Relaxed structures from a DFT study of these cases:
- solid Y(C12H19N2)(C5H5)2 (C12H19N2 has SMILES CC(C)N=C([N-]C(C)C)C1=CC=CC1); molecular crystal, 4 formula units per primitive cell
- gaseous Y(C12H19N2)(C5H5)2 (C12H19N2 has SMILES CC(C)N=C([N-]C(C)C)C1=CC=CC1); 4 formula units per primitive cell

They can include metastable forms, forms that only their symmetry keeps from distorting, and reference structures, such as a clean host or a free molecule. Many lattices were held, and may come from another functional.

The crystal (Y(C12H19N2)(C5H5)2), relaxed in rev-vdW-DF2 with the lattice free:
{"group": "P2_1/c", "cell": {"a": 8.389, "b": 29.072, "c": 9.602, "beta": 119.88}, "sites": [["C", "4e", 0.0064, 0.0508, 0.863], ["C", "4e", 0.0145, 0.0539, 0.6247], ["C", "4e", 0.0451, 0.1742, 0.9522], ["C", "4e", 0.071, 0.5327, 0.8048], ["C", "4e", 0.0873, 0.2245, 0.9355], ["C", "4e", 0.0974, 0.6713, 0.4927], ["C", "4e", 0.1479, 0.0855, 0.878], ["C", "4e", 0.1506, 0.0866, 0.7379], ["C", "4e", 0.204, 0.6769, 0.0429], ["C", "4e", 0.2186, 0.1035, 0.3961], ["C", "4e", 0.2216, 0.1495, 0.4477], ["C", "4e", 0.2645, 0.1104, 0.0312], ["C", "4e", 0.2818, 0.6808, 0.2124], ["C", "4e", 0.2915, 0.7097, 0.9939], ["C", "4e", 0.3219, 0.5615, 0.376], ["C", "4e", 0.3935, 0.0837, 0.4986], ["C", "4e", 0.3982, 0.158, 0.582], ["C", "4e", 0.4179, 0.7157, 0.2677], ["C", "4e", 0.425, 0.7334, 0.1327], ["C", "4e", 0.4701, 0.5139, 0.2507], ["C", "4e", 0.4949, 0.6174, 0.8868], ["C", "4e", 0.4987, 0.05, 0.1223], ["H", "4e", 0.0101, 0.5478, 0.9965], ["H", "4e", 0.013, 0.6576, 0.6672], ["H", "4e", 0.0397, 0.7439, 0.6409], ["H", "4e", 0.0483, 0.6902, 0.379], ["H", "4e", 0.0718, 0.0233, 0.9545], ["H", "4e", 0.0944, 0.6535, 0.9642], ["H", "4e", 0.0995, 0.5662, 0.6144], ["H", "4e", 0.103, 0.0866, 0.2946], ["H", "4e", 0.1078, 0.1739, 0.3955], ["H", "4e", 0.1218, 0.6353, 0.4728], ["H", "4e", 0.1568, 0.2412, 0.0546], ["H", "4e", 0.1772, 0.5063, 0.8575], ["H", "4e", 0.1778, 0.2269, 0.883], ["H", "4e", 0.2238, 0.578, 0.2612], ["H", "4e", 0.2289, 0.6869, 0.5818], ["H", "4e", 0.2403, 0.1078, 0.7122], ["H", "4e", 0.2455, 0.6604, 0.2874], ["H", "4e", 0.2566, 0.5302, 0.3897], ["H", "4e", 0.2622, 0.7158, 0.8715], ["H", "4e", 0.3491, 0.5855, 0.4744], ["H", "4e", 0.3527, 0.613, 0.7917], ["H", "4e", 0.3761, 0.5275, 0.1295], ["H", "4e", 0.3989, 0.0048, 0.2433], ["H", "4e", 0.4022, 0.0356, 0.0028], ["H", "4e", 0.409, 0.0177, 0.7669], ["H", "4e", 0.436, 0.0489, 0.4907], ["H", "4e", 0.4442, 0.1901, 0.6489], ["H", "4e", 0.4847, 0.2393, 0.865], ["H", "4e", 0.4952, 0.2261, 0.108], ["N", "4e", 0.214, 0.1507, 0.0657], ["N", "4e", 0.4209, 0.0918, 0.1481], ["Y", "4e", 0.452, 0.1483, 0.3322]]}

A free molecule (22 C, 29 H, 2 N and 1 Y atoms), relaxed in rev-vdW-DF2:
54
pbc="F F F"
H 1.63 -3.456 4.322
H -0.371 -2.213 2.997
H 3.935 -2.889 3.139
H 3.231 -0.677 1.744
H 3.028 -2.096 0.718
H 2.252 -2.128 -1.611
H 0.972 -2.032 -2.844
H 1.492 -3.624 -2.224
H -1.829 -3.095 -0.51
H -0.923 -4.165 -1.618
H -1.481 -2.565 -2.177
H 2.072 2.707 1.285
H 0.412 3.353 1.377
H 1.412 3.257 2.851
H -0.965 0.375 3.315
H -1.4 1.978 2.663
H -0.315 1.853 4.077
H 0.596 -3.062 0.032
H 1.416 0.754 2.68
H -3.173 3.153 -1.945
H -2.804 2.886 0.714
H -3.541 0.69 -2.989
H -2.924 0.253 1.314
H -3.395 -1.099 -0.968
H 2.204 0.405 -2.3
H 0.244 0.091 -4.135
H 1.902 2.83 -1.165
H -1.281 2.315 -4.112
H -0.259 4.013 -2.279
C 1.769 -2.825 3.445
C 0.685 -2.151 2.73
C 2.948 -2.538 2.845
C 1.196 -1.448 1.688
N 0.005 -1.102 -0.456
N 0.276 0.707 0.907
C 2.692 -1.641 1.67
C 1.302 -2.575 -1.944
C -1.077 -3.119 -1.313
C 1.165 2.745 1.908
C -0.586 1.389 3.115
C 0.236 -2.487 -0.844
C 0.624 1.34 2.173
C 0.471 -0.605 0.7
C -3.163 2.216 -1.391
C -2.967 2.074 0.006
C -3.35 0.92 -1.941
C -3.042 0.69 0.324
C -3.282 -0.021 -0.878
C 1.426 1.129 -2.535
C 0.389 0.96 -3.493
C 1.264 2.401 -1.936
C -0.412 2.13 -3.485
C 0.122 3.02 -2.515
Y -0.831 0.977 -1.131

A free molecule (22 C, 29 H, 2 N and 1 Y atoms), relaxed in rev-vdW-DF2:
54
pbc="F F F"
H -2.476 -3.177 -4.13
H -0.322 -2.749 -2.559
H -4.319 -1.346 -3.594
H -2.785 0.529 -2.387
H -3.472 -0.526 -1.155
H -2.741 -0.713 2.331
H -1.288 -1.386 3.116
H -2.678 -2.446 2.758
H -0.227 -3.432 0.081
H -1.265 -4.055 1.393
H 0.186 -3.086 1.78
H -0.045 3.014 -2.001
H 1.697 2.679 -1.821
H 0.98 2.802 -3.449
H 1.476 -0.909 -3.046
H 2.612 0.346 -2.49
H 1.835 0.493 -4.092
H -2.31 -2.083 0.3
H -0.387 0.751 -3.005
H 2.819 0.69 3.885
H 3.97 1.881 1.752
H 1.874 -1.71 3.091
H 3.737 0.211 -0.359
H 2.419 -1.994 0.46
H -1.394 2.952 0.129
H -2.113 1.602 2.344
H 1.026 4.071 0.579
H -0.135 1.867 4.168
H 1.803 3.395 3.073
C -2.396 -2.373 -3.398
C -1.228 -2.142 -2.548
C -3.34 -1.442 -3.127
C -1.452 -1.067 -1.751
N -0.661 -0.791 0.573
N 0.316 0.504 -1.029
C -2.828 -0.527 -2.055
C -2.087 -1.596 2.383
C -0.649 -3.2 1.071
C 0.8 2.449 -2.422
C 1.68 0.172 -3.05
C -1.481 -1.912 1.015
C 0.523 0.945 -2.403
C -0.567 -0.458 -0.724
C 2.881 0.279 2.879
C 3.483 0.907 1.756
C 2.385 -0.983 2.46
C 3.364 0.027 0.647
C 2.682 -1.138 1.08
C -0.809 2.867 1.042
C -1.185 2.153 2.206
C 0.468 3.448 1.277
C -0.141 2.286 3.162
C 0.874 3.097 2.59
Y 0.894 0.827 1.212

A free molecule (22 C, 29 H, 2 N and 1 Y atoms), relaxed in rev-vdW-DF2:
54
pbc="F F F"
H -1.786 -4.243 -3.481
H 0.255 -2.684 -2.649
H -3.984 -3.578 -2.153
H -3.281 -1.114 -1.282
H -2.885 -2.294 -0.036
H -0.961 -1.87 2.998
H 0.805 -1.67 3.138
H 0.093 -3.305 3.132
H 1.548 -3.063 -0.329
H 1.515 -4.045 1.162
H 2.32 -2.449 1.156
H -2.207 2.451 -1.495
H -0.583 3.052 -1.918
H -1.763 2.701 -3.207
H 0.592 -0.224 -3.445
H 1.08 1.46 -3.126
H -0.158 1.109 -4.367
H -0.685 -2.951 0.772
H -1.702 0.27 -2.602
H 3.202 2.214 2.87
H 2.766 3.796 0.725
H 3.409 -0.332 2
H 2.704 2.222 -1.47
H 3.074 -0.33 -0.681
H -2.55 1.872 0.889
H -1.773 0.378 2.988
H -0.992 4.081 0.81
H 0.278 1.649 4.21
H 0.755 3.938 2.862
C -1.872 -3.469 -2.719
C -0.766 -2.624 -2.269
C -2.996 -3.134 -2.043
C -1.207 -1.767 -1.315
N 0.081 -0.986 0.643
N -0.348 0.531 -1.003
C -2.677 -2.022 -1.088
C 0.009 -2.296 2.7
C 1.46 -3.018 0.768
C -1.39 2.366 -2.227
C 0.226 0.811 -3.378
C 0.146 -2.34 1.178
C -0.865 0.932 -2.305
C -0.457 -0.73 -0.559
C 3.113 1.881 1.837
C 2.88 2.713 0.709
C 3.223 0.543 1.378
C 2.853 1.886 -0.445
C 3.06 0.545 -0.033
C -1.745 2.113 1.58
C -1.334 1.325 2.683
C -0.92 3.27 1.535
C -0.251 1.99 3.32
C -0.005 3.198 2.616
Y 0.694 1.242 0.963
